Relaxed structures from a DFT study of P on Sb's site at the intrinsic stacking fault on (111) in InSb (F-43m)

They can include metastable forms, forms that only their symmetry keeps from distorting, and reference structures, such as a clean host or a free molecule. Many lattices were held, and may come from another functional. Learned potentials proposed many of the starting structures, and made any amorphous part.

A periodic cell with the fault and a point defect at one site (60 In, 1 P and 59 Sb atoms), relaxed in r2SCAN:
120
Lattice="13.928 -8.0413 0 0 16.0826 0 0 0 18.9736" pbc="T T T"
In 11.617 -4.027 0.008
In 4.645 -0.001 0.003
In 2.321 4.025 0.003
In 6.952 4.015 0.007
In 13.924 8.04 0.002
In 2.32 12.075 0.008
Sb 13.926 -8.042 2.846
Sb 6.965 -4.021 2.824
Sb 4.643 0 2.846
Sb 9.286 -0.001 2.823
Sb 2.321 4.023 2.846
Sb 11.604 4.021 2.823
Sb -0.001 8.044 2.824
Sb 4.641 8.044 2.823
Sb 9.283 8.04 2.823
Sb 11.625 -4.031 2.855
Sb 6.944 4.01 2.855
Sb 2.321 12.084 2.855
In 9.287 -5.363 3.775
In 2.321 -1.315 3.822
In 6.969 -1.343 3.776
In 11.609 -1.34 3.775
In 0.021 2.669 3.822
In 4.621 2.669 3.822
In 9.283 2.678 3.774
In 13.926 2.684 3.775
In 2.321 6.708 3.776
In 6.96 6.702 3.774
In 11.6 6.699 3.776
In 4.643 10.725 3.775
Sb 6.967 -1.343 6.618
Sb 11.611 -1.338 6.621
Sb 9.283 2.676 6.62
Sb 13.924 2.684 6.621
Sb 2.32 6.706 6.618
Sb 6.958 6.702 6.621
Sb 11.602 6.699 6.618
Sb 4.646 10.726 6.621
Sb 9.285 10.717 6.621
Sb 2.32 -1.304 6.678
Sb 0.03 2.662 6.678
Sb 4.61 2.662 6.678
In 4.644 -2.676 7.574
In 9.29 -2.682 7.565
In 6.962 1.336 7.574
In 11.606 1.341 7.579
In 0.004 5.361 7.574
In 4.638 5.362 7.573
In 9.281 5.359 7.565
In 13.925 5.364 7.574
In 2.322 9.388 7.565
In 6.963 9.381 7.579
In 11.607 9.379 7.574
In 2.321 1.34 7.783
Sb 11.667 -6.705 10.427
Sb 9.295 -2.687 10.42
Sb 4.615 -2.627 10.427
P 2.321 1.34 10.433
Sb 6.903 1.336 10.426
Sb 11.606 1.34 10.436
Sb 0.033 5.31 10.427
Sb 4.609 5.31 10.427
Sb 9.274 5.354 10.42
Sb 2.32 9.393 10.42
Sb 6.963 9.381 10.436
Sb 0.027 13.457 10.427
In 2.321 -1.15 11.311
In 0.165 2.584 11.311
In 4.477 2.584 11.311
In 9.319 -5.372 11.373
In 11.632 -1.367 11.373
In 6.971 -1.345 11.371
In 9.249 2.669 11.373
In 2.32 6.71 11.371
In 6.936 6.675 11.373
In 11.597 6.695 11.371
In 0.008 10.758 11.373
In 4.632 10.757 11.373
Sb 9.294 -5.364 14.228
Sb 2.321 -1.302 14.183
Sb 6.973 -1.345 14.228
Sb 11.615 -1.345 14.228
Sb 0.032 2.662 14.183
Sb 4.61 2.662 14.183
Sb 9.276 2.677 14.228
Sb 2.321 6.712 14.228
Sb 6.956 6.695 14.228
Sb 11.598 6.697 14.228
Sb 0.001 10.732 14.228
Sb 4.643 10.732 14.228
In 11.628 -6.699 15.155
In 4.632 -2.662 15.155
In 9.295 -2.685 15.181
In 2.322 1.341 15.215
In 6.943 1.341 15.155
In 11.607 1.342 15.167
In 0.01 5.343 15.155
In 4.632 5.343 15.155
In 9.277 5.356 15.181
In 2.322 9.393 15.181
In 6.964 9.381 15.167
In 0.012 13.42 15.155
Sb 11.614 -6.698 18.007
Sb 4.635 -2.673 18.007
Sb 9.294 -2.685 18.026
Sb 2.32 1.341 18.049
Sb 6.954 1.342 18.007
Sb 11.606 1.34 18.012
Sb 0.001 5.352 18.007
Sb 4.639 5.353 18.007
Sb 9.275 5.356 18.026
Sb 2.32 9.392 18.026
Sb 6.963 9.382 18.011
Sb 0.005 13.409 18.007
In 6.959 -4.017 18.953
In 9.28 0.003 18.953
In 11.61 4.024 18.953
In 0 8.036 18.953
In 4.642 8.037 18.953
In 9.289 8.044 18.953

A periodic cell with the fault and a point defect at one site (60 In, 1 P and 59 Sb atoms), relaxed in r2SCAN:
120
Lattice="13.928 -8.0413 0 0 16.0826 0 0 0 18.9736" pbc="T T T"
Sb 6.962 -4.018 2.837
Sb 11.608 -4.021 2.837
Sb 0.011 0.008 2.803
Sb 4.641 0 2.832
Sb 9.272 0.008 2.803
Sb 2.32 4.021 2.832
Sb 6.963 4.021 2.832
Sb 11.603 4.02 2.837
Sb 0.001 8.04 2.837
Sb 4.642 8.027 2.804
Sb 9.282 8.04 2.837
Sb 2.321 12.065 2.837
In 9.285 -5.36 3.779
In 2.319 -1.333 3.784
In 6.965 -1.333 3.784
In 11.594 -1.333 3.763
In 0.004 2.677 3.784
In 4.642 2.681 3.773
In 9.28 2.676 3.784
In 2.327 6.699 3.785
In 6.957 6.7 3.785
In 11.618 6.708 3.764
In -0.001 10.722 3.779
In 4.642 10.708 3.763
Sb 9.284 -5.361 6.623
Sb 2.32 -1.327 6.633
Sb 6.962 -1.327 6.633
Sb 11.599 -1.336 6.611
Sb 0.01 2.674 6.633
Sb 4.642 2.681 6.62
Sb 9.272 2.675 6.633
Sb 2.331 6.694 6.634
Sb 6.952 6.694 6.633
Sb 11.613 6.706 6.611
Sb -0.001 10.721 6.623
Sb 4.642 10.714 6.611
In 11.608 -6.699 7.573
In 9.282 -2.678 7.573
In 13.922 -2.678 7.561
In 11.602 1.343 7.573
In 2.34 1.352 7.613
In 6.944 1.351 7.613
In 4.641 5.34 7.614
In 9.29 5.364 7.562
In 2.321 9.379 7.573
In 6.963 9.378 7.573
In 0.002 13.403 7.573
In 4.641 13.397 7.561
Sb 11.609 -6.699 10.429
Sb 9.28 -2.68 10.428
Sb 13.923 -2.678 10.417
Sb 11.603 1.342 10.429
Sb 9.288 5.363 10.418
Sb 2.319 9.378 10.429
Sb 6.963 9.379 10.429
Sb 0.002 13.404 10.429
Sb 4.642 13.398 10.417
Sb 2.35 1.357 10.48
Sb 6.933 1.358 10.481
Sb 4.642 5.326 10.481
In 9.284 -5.362 11.382
In 2.326 -1.342 11.38
In 6.957 -1.341 11.38
In 11.603 -1.341 11.377
In 0 2.686 11.38
In 9.283 2.685 11.381
In 13.926 2.681 11.382
In 2.317 6.696 11.38
In 6.967 6.698 11.381
In 11.606 6.702 11.377
In 4.64 10.719 11.377
In 4.641 2.68 11.58
Sb 9.285 -5.36 14.239
Sb 2.353 -1.29 14.233
Sb 6.931 -1.291 14.233
Sb 11.598 -1.335 14.233
Sb 0.059 2.683 14.233
P 4.643 2.68 14.23
Sb 9.226 2.685 14.234
Sb 2.347 6.648 14.234
Sb 6.937 6.648 14.234
Sb 11.616 6.707 14.233
Sb 0 10.722 14.239
Sb 4.642 10.712 14.233
In 2.488 1.437 15.107
In 6.799 1.436 15.107
In 4.643 5.169 15.107
In 11.639 -6.688 15.175
In 9.259 -2.657 15.175
In 13.923 -2.678 15.175
In 11.573 1.353 15.174
In 9.291 5.365 15.176
In 2.328 9.347 15.175
In 6.958 9.348 15.175
In 0.027 13.425 15.175
In 4.641 13.397 15.175
Sb 11.608 -6.697 18.019
Sb 4.641 -2.677 18.02
Sb 9.279 -2.68 18.019
Sb 11.603 1.344 18.019
Sb 2.351 1.358 17.966
Sb 6.932 1.358 17.966
Sb 4.641 5.325 17.966
Sb 0.002 5.359 18.02
Sb 9.281 5.359 18.021
Sb 2.318 9.377 18.019
Sb 6.965 9.377 18.019
Sb 0.004 13.402 18.019
In 0.023 0.014 18.925
In 9.26 0.014 18.925
In 4.642 8.013 18.926
In 11.607 -4.016 18.968
In 4.642 0.007 18.965
In 13.924 -0.003 18.968
In 2.327 4.018 18.965
In 6.957 4.017 18.965
In 11.604 4.025 18.968
In 9.287 8.038 18.968
In 2.325 12.062 18.968
In 6.958 12.062 18.968

A periodic cell with the fault and a point defect at one site (60 In, 1 P and 59 Sb atoms), relaxed in r2SCAN:
120
Lattice="13.928 -8.0413 0 0 16.0826 0 0 0 18.9736" pbc="T T T"
In 4.642 0.023 0.033
In 2.341 4.009 0.033
In 6.943 4.009 0.033
Sb 6.965 -4.02 2.832
Sb 11.606 -4.021 2.832
Sb 0.003 0.002 2.836
Sb 9.281 0.003 2.835
Sb 11.607 4.02 2.832
Sb 0 8.043 2.833
Sb 4.642 8.037 2.836
Sb 9.284 8.043 2.832
Sb 2.32 12.062 2.832
Sb 4.642 0.039 2.885
Sb 2.354 4.002 2.886
Sb 6.93 4.002 2.886
In 9.286 -5.36 3.786
In 2.327 -1.341 3.78
In 6.958 -1.341 3.78
In 11.604 -1.338 3.772
In 0.002 2.686 3.78
In 9.283 2.686 3.78
In 2.317 6.697 3.781
In 6.968 6.698 3.78
In 11.609 6.703 3.772
In 0 10.723 3.786
In 4.643 10.719 3.772
In 4.643 2.681 3.987
Sb 9.286 -5.36 6.632
Sb 2.348 -1.289 6.622
Sb 6.936 -1.288 6.622
Sb 11.601 -1.336 6.616
Sb 0.059 2.678 6.622
P 4.641 2.681 6.625
Sb 9.226 2.679 6.622
Sb 2.352 6.652 6.622
Sb 6.933 6.652 6.622
Sb 11.613 6.705 6.616
Sb 0 10.721 6.632
Sb 4.643 10.715 6.616
In 2.487 1.435 7.506
In 6.799 1.436 7.506
In 4.643 5.17 7.506
In 11.639 -6.693 7.569
In 9.263 -2.655 7.569
In 13.926 -2.679 7.557
In 11.574 1.348 7.569
In 9.288 5.363 7.557
In 2.332 9.35 7.569
In 6.954 9.35 7.569
In 0.022 13.427 7.569
In 4.642 13.4 7.557
Sb 11.614 -6.7 10.425
Sb 9.28 -2.675 10.424
Sb 13.923 -2.678 10.414
Sb 11.599 1.341 10.425
Sb 2.352 1.358 10.378
Sb 6.93 1.359 10.377
Sb 4.642 5.324 10.378
Sb 9.288 5.363 10.414
Sb 2.323 9.374 10.425
Sb 6.961 9.375 10.425
Sb 0.003 13.408 10.425
Sb 4.642 13.397 10.413
In 9.285 -5.361 11.37
In 2.329 -1.323 11.352
In 6.954 -1.322 11.353
In 11.605 -1.341 11.38
In 0.019 2.679 11.353
In 4.64 2.68 11.414
In 9.263 2.678 11.352
In 13.927 2.681 11.37
In 2.332 6.684 11.353
In 6.951 6.684 11.352
In 11.604 6.7 11.38
In 4.641 10.721 11.38
Sb 9.285 -5.36 14.226
Sb 2.321 -1.331 14.216
Sb 6.964 -1.331 14.216
Sb 11.617 -1.345 14.237
Sb 0.008 2.676 14.216
Sb 9.277 2.677 14.216
Sb 2.328 6.698 14.217
Sb 6.956 6.697 14.216
Sb 11.596 6.696 14.237
Sb 0 10.722 14.226
Sb 4.643 10.735 14.237
Sb 4.643 2.681 14.259
In 11.61 -6.7 15.169
In 4.642 -2.661 15.184
In 9.284 -2.676 15.169
In 2.32 1.339 15.189
In 6.967 1.339 15.189
In 11.603 1.342 15.169
In 0.016 5.352 15.184
In 4.642 5.365 15.189
In 9.27 5.353 15.184
In 2.324 9.38 15.169
In 6.963 9.379 15.169
In 0.002 13.405 15.169
Sb 11.606 -6.702 18.015
Sb 4.642 -2.659 18.037
Sb 9.286 -2.679 18.015
Sb 2.319 1.34 18.034
Sb 6.965 1.339 18.033
Sb 11.606 1.339 18.015
Sb 0.018 5.351 18.037
Sb 4.642 5.363 18.034
Sb 9.266 5.35 18.037
Sb 13.926 5.362 18.015
Sb 2.322 9.382 18.015
Sb 6.962 9.383 18.015
In 6.964 -4.018 18.963
In 11.608 -4.021 18.963
In 9.289 -0.001 18.97
In 11.604 4.02 18.962
In 0.002 8.041 18.963
In 4.643 8.046 18.97
In 9.283 8.04 18.962
In 13.924 8.04 18.97
In 2.321 12.065 18.962

A periodic cell with the fault and a point defect at one site (60 In, 1 P and 59 Sb atoms), relaxed in r2SCAN:
120
Lattice="13.928 -8.0413 0 0 16.0826 0 0 0 18.9736" pbc="T T T"
Sb 11.609 -4.023 2.828
Sb 0.03 0.017 2.778
Sb 4.611 0.018 2.779
Sb 9.28 0.003 2.832
Sb 13.925 -0.005 2.832
Sb 2.32 3.985 2.779
Sb 6.96 4.019 2.829
Sb 11.61 4.022 2.832
Sb 4.643 8.036 2.832
Sb 9.288 8.045 2.832
Sb 2.32 12.066 2.828
Sb 6.958 12.063 2.832
In 6.938 -1.326 3.743
In 2.32 6.673 3.743
In 11.631 6.716 3.743
In 9.287 -5.356 3.777
In 2.321 -1.333 3.774
In 11.602 -1.344 3.777
In 0.005 2.677 3.775
In 4.636 2.677 3.774
In 9.283 2.685 3.777
In 6.966 6.697 3.777
In 0.005 10.722 3.777
In 4.636 10.721 3.777
Sb 9.285 -5.36 6.622
Sb 2.319 -1.339 6.618
Sb 6.948 -1.332 6.6
Sb 11.606 -1.342 6.622
Sb -0.001 2.68 6.618
Sb 4.641 2.68 6.618
Sb 9.282 2.681 6.622
Sb 2.32 6.684 6.6
Sb 6.962 6.699 6.622
Sb 11.62 6.71 6.599
Sb 0 10.722 6.622
Sb 4.641 10.723 6.622
In 11.61 -6.699 7.579
In 4.637 -2.677 7.579
In 9.273 -2.673 7.558
In 2.321 1.341 7.566
In 6.958 1.341 7.579
In 11.605 1.341 7.569
In 0 5.356 7.579
In 4.64 5.357 7.579
In 9.297 5.368 7.558
In 2.321 9.368 7.557
In 6.963 9.381 7.569
In 0.003 13.405 7.578
Sb 11.617 -6.697 10.439
Sb 4.632 -2.674 10.439
Sb 9.278 -2.678 10.417
Sb 2.32 1.341 10.423
Sb 6.952 1.345 10.439
Sb 11.606 1.34 10.425
Sb -0.001 5.35 10.439
Sb 4.641 5.349 10.439
Sb 9.288 5.363 10.417
Sb 2.32 9.375 10.416
Sb 6.963 9.382 10.425
Sb 0.008 13.41 10.438
In 9.286 -5.359 11.375
In 2.32 -1.319 11.415
In 6.961 -1.339 11.383
In 11.602 -1.343 11.375
In 0.016 2.67 11.415
In 4.623 2.67 11.416
In 9.283 2.682 11.375
In 2.32 6.699 11.383
In 6.964 6.7 11.375
In 11.605 6.701 11.382
In 0.001 10.722 11.375
In 4.637 10.721 11.375
Sb 9.284 -5.359 14.232
Sb 6.958 -1.337 14.237
Sb 11.604 -1.341 14.232
Sb 9.285 2.683 14.232
Sb 2.321 6.695 14.237
Sb 6.966 6.7 14.232
Sb 11.612 6.705 14.237
Sb 0.001 10.72 14.232
Sb 4.641 10.721 14.232
Sb 2.32 -1.303 14.282
Sb 0.032 2.662 14.283
Sb 4.609 2.662 14.283
In 11.607 -6.693 15.181
In 9.281 -2.677 15.178
In 13.923 -2.685 15.181
In 6.963 1.347 15.182
In 11.606 1.341 15.182
In 4.648 5.357 15.182
In 9.291 5.365 15.178
In 2.322 9.377 15.178
In 6.963 9.381 15.182
In 0.006 13.399 15.181
In 4.636 13.4 15.181
In 2.321 1.34 15.381
Sb 11.663 -6.702 18.022
Sb 9.277 -2.677 18.022
Sb 4.613 -2.632 18.022
P 2.32 1.339 18.02
Sb 6.905 1.34 18.023
Sb 11.605 1.34 18.028
Sb 0.028 5.31 18.023
Sb 4.612 5.31 18.023
Sb 9.292 5.365 18.022
Sb 2.32 9.373 18.022
Sb 6.963 9.381 18.028
Sb 0.028 13.452 18.022
In 0.164 0.095 18.895
In 4.477 0.094 18.896
In 2.321 3.829 18.896
In 6.939 -3.999 18.964
In 11.604 -4.02 18.958
In 9.252 0.01 18.964
In 6.966 4.022 18.959
In 11.631 4.043 18.964
In 0.006 8.008 18.964
In 4.635 8.008 18.964
In 9.316 8.052 18.964
In 2.32 12.059 18.958

A periodic cell with the fault and a point defect at one site (60 In, 1 P and 59 Sb atoms), relaxed in r2SCAN:
120
Lattice="13.928 -8.0413 0 0 16.0826 0 0 0 18.9736" pbc="T T T"
In 9.285 0.001 0
In 4.643 8.042 0
In 0 0.001 0.2
Sb 11.636 -4.07 2.834
Sb 6.956 -4.016 2.832
P -0.001 0 2.835
Sb 4.584 0 2.833
Sb 9.285 0 2.842
Sb 2.291 3.972 2.833
Sb 6.971 4.026 2.831
Sb 11.634 4.072 2.833
Sb -0.001 8.033 2.832
Sb 4.642 8.042 2.842
Sb 9.343 8.041 2.834
Sb 2.293 12.113 2.833
In 2.157 -1.245 3.709
In 0 2.491 3.709
In 11.771 6.797 3.709
In 9.283 -5.359 3.768
In 11.613 -1.373 3.776
In 6.931 -1.329 3.775
In 4.645 2.682 3.767
In 9.31 2.704 3.776
In 2.314 6.669 3.775
In 6.996 6.712 3.776
In 0 10.72 3.767
In 4.617 10.745 3.776
Sb 9.289 -5.363 6.614
Sb 2.29 -1.322 6.569
Sb 6.96 -1.336 6.619
Sb 11.603 -1.345 6.62
Sb -0.001 2.646 6.569
Sb 4.638 2.679 6.613
Sb 9.29 2.681 6.62
Sb 2.323 6.697 6.62
Sb 6.966 6.706 6.62
Sb 11.635 6.719 6.569
Sb -0.001 10.727 6.614
Sb 4.636 10.722 6.62
In 4.618 -2.666 7.533
In 0 5.334 7.533
In 9.308 5.375 7.533
In 11.612 -6.704 7.57
In 9.281 -2.687 7.57
In 2.315 1.338 7.569
In 6.96 1.347 7.57
In 11.614 1.34 7.57
In 4.646 5.355 7.57
In 2.313 9.382 7.57
In 6.967 9.389 7.57
In -0.001 13.409 7.569
Sb 11.607 -6.702 10.426
Sb 4.629 -2.673 10.399
Sb 9.28 -2.685 10.427
Sb 2.319 1.34 10.424
Sb 6.96 1.346 10.427
Sb 11.611 1.339 10.427
Sb -0.001 5.347 10.399
Sb 4.645 5.356 10.427
Sb 9.296 5.368 10.4
Sb 13.926 5.363 10.425
Sb 2.314 9.381 10.427
Sb 6.965 9.387 10.427
In 9.29 -5.365 11.393
In 13.926 -5.364 11.382
In 2.316 -1.338 11.381
In 6.954 -1.341 11.366
In 11.609 -1.348 11.366
In 4.635 2.677 11.392
In 9.287 2.687 11.366
In 13.926 2.688 11.392
In 2.315 6.694 11.366
In 6.97 6.701 11.366
In 11.608 6.702 11.382
In 4.637 10.729 11.366
Sb 2.321 -1.34 14.238
Sb 6.963 -1.343 14.224
Sb 11.61 -1.338 14.225
Sb 0 2.681 14.239
Sb 9.282 2.684 14.225
Sb 2.317 6.703 14.225
Sb 6.964 6.698 14.225
Sb 11.606 6.702 14.24
Sb 4.645 10.725 14.225
Sb 9.303 -5.371 14.254
Sb 4.625 2.671 14.254
Sb 0 10.743 14.254
In 11.628 -6.712 15.218
In 4.644 -2.68 15.182
In 9.289 -2.679 15.175
In 2.3 1.329 15.217
In 6.962 1.338 15.175
In 11.604 1.344 15.175
In 0 5.364 15.183
In 4.639 5.362 15.175
In 9.284 5.361 15.182
In 2.324 9.385 15.175
In 6.965 9.379 15.175
In 0 13.428 15.217
Sb 4.637 -2.677 18.025
Sb 9.285 -2.679 18.021
Sb 6.965 1.34 18.021
Sb 11.605 1.34 18.021
Sb -0.001 5.356 18.025
Sb 4.642 5.363 18.021
Sb 9.289 5.364 18.025
Sb 2.322 9.381 18.021
Sb 6.962 9.382 18.021
Sb 11.639 -6.72 18.074
Sb 2.288 1.322 18.073
Sb -0.001 13.441 18.073
In 6.96 -4.018 18.963
In 11.601 -4.024 18.968
In 4.641 0.007 18.968
In 2.326 4.017 18.968
In 6.967 4.023 18.963
In 11.612 4.019 18.969
In 0 8.038 18.963
In 9.286 8.048 18.969
In 2.315 12.061 18.968
